Relaxed point defects in ZnHfN2 (Pna21)

Each is one defect in a periodic cell, named by the atoms that it adds and removes. Nearby atoms may have rearranged, and its site needn't be the most stable one. Unless it was free, the lattice is the bulk crystal's, which may come from another functional.

Hf in place of one Zn atom (Hf17N32Zn15, charge +2), loosely relaxed in r2SCAN:
64
Lattice="-5.9685 -6.7797 5.2878 5.9685 -6.7797 5.2878 -5.9685 6.7797 5.2878" pbc="T T T"
N 0.465 -2.523 2.04
Hf -0.54 -0.849 2.626
N -3.483 -2.57 4.619
N -3.437 -5.914 4.694
N 2.52 -5.939 4.666
N -0.459 -4.242 4.666
N -0.486 -0.808 4.691
N -3.458 0.863 4.685
Hf -2.403 -4.252 5.248
Hf -5.468 -2.53 5.151
Hf -2.428 2.537 5.249
Hf -5.401 -5.975 5.25
Hf 0.564 -5.902 5.257
Hf 3.501 -4.277 5.265
Zn 0.496 -2.538 5.272
Zn -2.46 -0.805 5.291
Hf -5.414 0.9 5.255
Zn -5.464 4.234 5.276
N -5.49 -2.503 7.213
N -2.547 -7.634 7.319
N 3.473 -7.61 7.321
N -5.482 -5.948 7.3
N 0.49 -5.913 7.307
N -2.512 -4.177 7.307
N 3.468 -4.207 7.317
N 0.477 -2.515 7.316
N -2.537 -0.898 7.336
N -5.504 0.812 7.31
N -2.51 2.554 7.308
N 0.451 -9.298 7.448
Hf 2.469 -9.298 7.801
Hf -0.579 -7.578 7.822
Hf -3.541 -9.318 7.9
Zn -3.485 -5.924 7.911
Zn 2.489 -5.929 7.92
Zn -6.488 -4.27 7.921
Zn -0.491 -4.198 7.907
Hf -0.552 -0.861 7.886
Zn -3.488 0.831 7.903
Zn -6.456 2.555 7.908
Hf -3.53 -2.538 7.975
Hf -6.526 -0.836 7.952
N -0.481 -7.592 9.915
N -0.474 -0.841 9.942
N -0.468 -11.042 9.972
N -3.456 -9.365 9.968
N -3.444 -5.929 9.961
N -6.416 -4.228 9.966
N -0.459 -4.236 9.957
N -9.431 -2.569 9.959
N -3.47 -2.58 10.042
N -6.439 -0.826 10.014
Zn -2.551 -7.625 10.58
Hf -5.406 -5.913 10.551
Hf -2.413 -4.274 10.556
Zn -5.481 -2.552 10.611
Zn -8.471 -0.857 10.555
Zn -2.459 -0.837 10.556
N -2.49 -7.63 12.622
N -5.479 -5.949 12.613
N -2.488 -4.228 12.606
Zn -6.499 -4.27 13.133
Hf -3.536 -9.302 13.191
Zn -3.478 -5.93 13.21

Hf in place of one Zn atom (Hf17N32Zn15, charge +1, atomic moments summing to 0.6 μB), loosely relaxed in r2SCAN:
64
Lattice="-5.9685 -6.7797 5.2878 5.9685 -6.7797 5.2878 -5.9685 6.7797 5.2878" pbc="T T T"
N 0.461 -2.522 2.041
Hf -0.54 -0.843 2.616
N -3.424 -2.488 4.559
N -3.4 -5.983 4.672
N 2.476 -5.945 4.658
N -0.521 -4.24 4.697
N -0.476 -0.8 4.678
N -3.458 0.865 4.68
Hf -5.399 -2.649 5.191
Hf -2.427 2.531 5.243
Hf -5.348 -5.885 5.281
Hf 0.525 -5.897 5.265
Hf 3.46 -4.284 5.264
Hf -2.515 -4.244 5.274
Zn 0.465 -2.547 5.277
Zn -2.443 -0.792 5.284
Hf -5.413 0.881 5.259
Zn -5.475 4.26 5.277
N -2.528 -7.645 7.334
N 3.48 -7.591 7.282
N -5.468 -5.948 7.337
N 0.486 -5.927 7.32
N 3.461 -4.203 7.322
N -5.516 -2.485 7.254
N 0.475 -2.502 7.328
N -2.531 -0.894 7.336
N -5.512 0.832 7.314
N -2.522 2.55 7.298
N 0.46 -9.303 7.421
N -2.471 -4.183 7.351
Hf 2.482 -9.281 7.777
Hf -3.546 -9.321 7.895
Hf -0.563 -7.598 7.864
Zn -3.467 -5.922 7.916
Zn 2.485 -5.932 7.915
Zn -6.484 -4.256 7.915
Zn -0.478 -4.2 7.919
Hf -6.535 -0.82 7.946
Hf -0.548 -0.842 7.909
Zn -3.501 0.828 7.901
Zn -6.476 2.567 7.937
Hf -3.531 -2.55 7.953
N -0.554 -11.045 9.933
N -0.442 -7.64 9.947
N -3.483 -9.365 9.957
N -3.425 -5.943 9.966
N -6.416 -4.234 9.962
N -0.441 -4.237 9.972
N -9.439 -2.581 9.966
N -3.468 -2.583 10.019
N -6.435 -0.835 10.004
N -0.456 -0.785 9.96
Hf -5.394 -5.915 10.538
Hf -2.405 -4.275 10.539
Zn -2.456 -0.824 10.524
Zn -2.525 -7.65 10.568
Zn -5.473 -2.554 10.594
Zn -8.447 -0.885 10.566
N -2.499 -7.64 12.609
N -5.477 -5.942 12.596
N -2.491 -4.227 12.585
Zn -6.507 -4.265 13.121
Hf -3.539 -9.301 13.2
Zn -3.473 -5.934 13.203

Zn in place of one Hf atom (Hf39N80Zn41, charge -2), relaxed in r2SCAN:
160
Lattice="0 13.5594 0 5.9685 6.7797 -10.5756 -11.9371 6.7797 -5.2878" pbc="T T T"
N -2.504 12.69 -13.812
N -2.515 16.13 -13.814
N -5.511 17.832 -13.814
N -2.517 19.477 -13.831
N -5.487 21.157 -13.836
N -2.495 22.897 -13.845
N -5.475 24.569 -13.827
N -5.486 14.4 -13.682
Hf -3.527 11.02 -13.254
Hf -6.514 12.719 -13.332
Hf -0.549 12.692 -13.251
Zn -3.525 14.397 -13.26
Zn -0.515 16.105 -13.251
Hf -3.549 17.807 -13.252
Zn -6.45 16.093 -13.248
Hf -6.53 19.489 -13.245
Hf -0.555 19.477 -13.25
Zn -3.482 21.182 -13.242
Zn -6.459 22.892 -13.245
Zn -0.496 22.873 -13.241
N -0.461 9.301 -11.187
N -3.46 10.972 -11.192
N 2.527 10.966 -11.188
N -6.469 12.71 -11.244
N -0.468 12.732 -11.193
N -3.428 14.413 -11.167
N 2.53 14.414 -11.187
N -6.448 16.115 -11.159
N -0.462 16.086 -11.19
N -3.471 17.773 -11.194
N 2.495 17.753 -11.204
N -6.454 19.532 -11.188
N -0.481 19.519 -11.196
N -3.451 21.2 -11.183
N 2.508 21.183 -11.19
N -6.441 22.86 -11.185
Hf -5.427 14.404 -10.706
Hf -2.425 9.306 -10.602
Hf 3.576 9.276 -10.582
Zn -5.483 11.02 -10.617
Zn 0.525 11.001 -10.605
Zn -8.45 12.701 -10.62
Zn -2.489 12.707 -10.605
Zn 3.494 12.698 -10.598
Hf 0.562 14.416 -10.621
Hf -8.409 16.103 -10.61
Hf -2.432 16.091 -10.62
Hf 3.549 16.092 -10.616
Zn -5.48 17.802 -10.591
Zn 0.502 17.79 -10.602
Zn -8.466 19.505 -10.577
Zn -2.49 19.492 -10.596
Zn 3.518 19.494 -10.605
Hf -5.419 21.2 -10.597
Hf 0.562 21.191 -10.601
Hf -8.409 22.871 -10.606
N -8.492 9.353 -8.559
N 0.459 11.02 -8.551
N -8.5 12.691 -8.552
N -5.502 14.366 -8.626
N 0.476 14.379 -8.571
N -8.488 16.137 -8.553
N -2.515 16.129 -8.562
N 3.467 16.135 -8.565
N 3.41 5.93 -8.538
N 0.462 7.598 -8.545
N -2.514 9.347 -8.547
N 3.459 9.357 -8.516
N -5.515 11.021 -8.549
N -2.532 12.686 -8.549
N 3.442 12.7 -8.545
N -5.516 17.816 -8.534
N 0.452 17.813 -8.549
N -8.5 19.486 -8.532
N -2.531 19.48 -8.539
N -5.503 21.158 -8.543
Hf -9.522 11.022 -7.952
Hf -3.553 11.022 -7.963
Hf 2.425 11.029 -7.96
Hf -6.529 12.704 -7.995
Hf -0.56 12.697 -7.995
Zn -9.453 14.402 -7.959
Zn -3.507 14.397 -7.982
Zn 2.487 14.411 -7.961
Zn -6.467 16.085 -7.982
Zn -0.506 16.102 -7.962
Hf -3.548 17.802 -7.971
Hf 2.426 17.81 -7.973
Hf -0.564 19.48 -7.961
Zn -3.499 7.623 -7.943
Zn 2.482 7.63 -7.945
Zn -6.501 9.325 -7.937
Zn -0.502 9.326 -7.944
Hf -9.517 17.816 -7.948
Hf -6.541 19.484 -7.947
Zn -9.516 21.192 -7.866
N -0.485 12.733 -5.953
N 2.492 4.201 -5.919
N -0.484 5.961 -5.909
N -9.454 7.637 -5.867
N -3.455 7.642 -5.891
N 2.513 7.641 -5.887
N -6.467 9.296 -5.889
N -0.464 9.315 -5.89
N -9.446 10.994 -5.903
N -3.469 10.985 -5.908
N 2.492 11.001 -5.905
N -6.443 12.741 -5.937
N -9.406 14.417 -5.904
N -3.447 14.41 -5.918
N 2.518 14.422 -5.912
N -6.417 16.076 -5.915
N -0.467 16.087 -5.915
N -9.413 17.755 -5.902
N -3.461 17.763 -5.92
N -6.445 19.515 -5.896
Zn 0.493 4.225 -5.296
Zn -2.493 5.928 -5.305
Hf -5.43 7.638 -5.315
Hf 0.551 7.637 -5.317
Hf -8.46 9.279 -5.307
Hf -2.432 9.314 -5.317
Zn -11.467 10.953 -5.308
Zn -5.494 11 -5.317
Zn 0.488 11.038 -5.28
Zn -8.456 12.698 -5.316
Zn -2.465 12.712 -5.293
Hf -11.373 14.415 -5.316
Hf -5.407 14.405 -5.326
Hf 0.547 14.407 -5.339
Hf -8.385 16.086 -5.325
Hf -2.429 16.083 -5.328
Zn -11.442 17.846 -5.314
Zn -5.471 17.791 -5.306
Zn -8.521 19.54 -5.3
Zn -11.396 7.65 -5.225
N 0.453 4.255 -3.255
N -2.525 5.909 -3.252
N -5.491 7.597 -3.258
N 0.47 7.602 -3.266
N -2.506 9.351 -3.266
N -5.5 11.032 -3.26
N -5.491 14.366 -3.273
N 0.474 14.392 -3.314
N -2.511 16.121 -3.285
N -5.495 4.237 -3.25
N 0.451 11.066 -3.231
N -2.496 12.701 -3.242
Hf -3.527 4.226 -2.663
Hf -0.557 5.922 -2.668
Zn -3.48 7.622 -2.665
Zn -0.491 9.347 -2.657
Hf -3.53 11.036 -2.677
Zn -3.473 14.399 -2.658
Zn -0.473 2.513 -2.585
Hf -0.536 12.755 -2.568
N -0.481 2.525 -0.587
N -0.473 5.97 -0.619
N -0.454 9.3 -0.608
N -0.498 12.73 -0.551
